Relaxed crystal structures

LaAg5F8 (I-4m2), relaxed in r2SCAN:
{"group": "I-4m2", "cell": {"a": 7.572, "c": 7.46}, "sites": [["Ag", "2a", 0, 0, 0], ["Ag", "8i", 0.2474, 0, 0.3272], ["La", "2c", 0, 0.5, 0.25], ["F", "8i", 0.2014, 0, 0.6492], ["F", "8i", 0.3133, 0, 0.0197]]}

LaAg5F8 (I-4m2), relaxed in HSEsol:
{"group": "I-4m2", "cell": {"a": 7.54, "c": 7.399}, "sites": [["Ag", "2a", 0, 0, 0], ["Ag", "8i", 0.2471, 0, 0.3327], ["La", "2c", 0, 0.5, 0.25], ["F", "8i", 0.2011, 0, 0.6559], ["F", "8i", 0.3157, 0, 0.0231]]}

LaAg5F8 (I-4m2), relaxed in r2SCANh:
{"group": "I-4m2", "cell": {"a": 7.568, "c": 7.465}, "sites": [["Ag", "2a", 0, 0, 0], ["Ag", "8i", 0.248, 0, 0.3325], ["La", "2c", 0, 0.5, 0.25], ["F", "8i", 0.1999, 0, 0.656], ["F", "8i", 0.3154, 0, 0.0221]]}
